Relaxed structures: In0.5Ga0.5As/Al0.3125Ga0.6875As0.75Sb0.25 on In0.25Al0.75As(001)

Each layer is strained to the substrate's lattice, and an alloy is one quasirandom cell.

Bulk Al0.3125Ga0.6875As0.75Sb0.25, strained in its (001) plane (5 Al, 12 As, 11 Ga and 4 Sb atoms), relaxed in r2SCAN+rVV10:
32
Lattice="8.1614 0 0 0 8.1614 0 0 0 11.5514" pbc="T T T"
Ga 0.084 4.088 0.648
Ga 4.001 4.073 0.626
Ga 4.077 0.017 0.742
Al 0.007 0.003 0.762
As 2.057 0.017 2.136
As 6.106 0.024 2.131
As 2.059 4.062 2.135
Sb 6.107 4.07 2.149
Al 2.139 6.139 3.491
Al 2.053 2.014 3.578
Ga 6.024 6.236 3.584
Al 6.113 1.92 3.672
As 0.021 1.954 5.014
As 4.062 1.994 5.031
Sb 0.014 6.164 5.025
As 4.056 6.175 5.03
Ga 4.081 4.084 6.349
Al 8.157 3.953 6.397
Ga 4.064 0.009 6.531
Ga 0.011 0.069 6.61
As 2.054 0.021 7.976
As 6.104 0.021 7.98
Sb 2.055 4.072 7.969
Sb 6.103 4.071 7.971
Ga 2.041 6.231 9.442
Ga 2.057 1.943 9.466
Ga 6.104 1.959 9.485
Ga 6.122 6.215 9.464
As 0.015 1.999 10.86
As 4.067 1.996 10.859
As 0.018 6.173 10.857
As 4.065 6.173 10.854

A superlattice of the two layers (9 Al, 42 As, 27 Ga, 12 In and 6 Sb atoms), relaxed in r2SCAN:
96
Lattice="8.1614 0 0 0 8.1614 0 0 0 35.2157" pbc="T T T"
Ga 4.092 4.088 0.598
Ga 4.07 8.15 0.64
Ga 8.134 4.017 0.678
In 0.003 0.077 0.789
As 2.054 4.06 1.987
As 6.09 4.129 2.065
As 2.187 0.019 2.17
As 5.972 8.086 2.194
Ga 6.07 6.07 3.595
In 2.116 2.101 3.699
In 6.05 2.07 3.683
In 2.074 6.063 3.653
As 8.034 6.112 5.05
As 8.16 2.033 5.191
As 4.195 6.005 5.186
As 4.088 2.149 5.377
In 8.119 4.118 6.729
In 8.113 8.11 6.733
Ga 4.125 4.134 6.766
In 4.117 8.104 6.756
As 2.138 4.193 8.181
As 6.024 4.09 8.299
As 2.03 8.048 8.299
As 6.12 0.002 8.417
In 2.076 2.076 9.724
Ga 6.082 2.084 9.74
Ga 2.078 6.081 9.724
Ga 6.091 6.088 9.73
As 8.161 6.009 11.049
As 8.054 2.16 11.162
As 4.09 6.114 11.172
As 4.188 2.044 11.283
Ga 4.116 4.117 12.626
Ga 8.121 4.128 12.601
Ga 4.136 8.123 12.619
In 8.11 8.126 12.567
As 2.029 4.092 13.933
As 2.125 8.16 13.973
As 6.127 4.2 14.07
As 6.043 8.047 14.158
In 2.041 2.047 15.543
In 6.125 2.07 15.589
In 2.053 6.123 15.563
Ga 6.107 6.095 15.644
As 4.143 6.111 17.128
As 8.099 6.133 17.107
As 0.023 2.034 17.185
As 4.062 2.048 17.157
Ga 4.092 0.008 18.515
Ga 0.071 4.103 18.516
Ga 4.015 4.075 18.512
Al 8.154 8.146 18.546
As 6.105 0.023 19.941
As 2.06 8.158 19.914
As 2.055 4.074 19.984
Sb 6.113 4.065 20.029
Al 2.141 6.151 21.322
Al 2.054 1.996 21.381
Ga 6.022 6.251 21.422
Al 6.115 1.901 21.508
As 0.031 1.939 22.834
As 4.056 1.984 22.851
Sb 0.016 6.167 22.854
As 4.055 6.179 22.861
Al 8.159 3.944 24.211
Ga 4.079 4.079 24.173
Ga 4.062 0.008 24.359
Ga 0.016 0.065 24.439
As 2.054 0.022 25.8
As 6.108 0.021 25.8
Sb 2.051 4.072 25.793
Sb 6.108 4.068 25.794
Ga 2.053 1.939 27.289
Ga 6.109 1.952 27.308
Ga 2.039 6.236 27.264
Ga 6.126 6.219 27.287
As 0.016 1.992 28.69
As 4.067 1.98 28.671
As 0.021 6.182 28.688
As 4.064 6.187 28.672
Ga 0.089 4.088 30.016
Ga 4.001 4.068 29.953
Ga 4.077 0.021 30.141
Al 0.011 0.006 30.161
As 6.11 0.028 31.543
As 2.082 4.059 31.472
Sb 6.091 4.069 31.477
As 2.057 0.03 31.556
Al 2.158 6.107 32.852
Ga 6.011 6.202 32.95
Al 6.108 1.965 33.045
Al 2.062 2.061 32.975
Sb 0.019 6.076 34.344
As 4.079 2.025 34.435
As 0.008 2.105 34.372
As 4.056 6.137 34.41
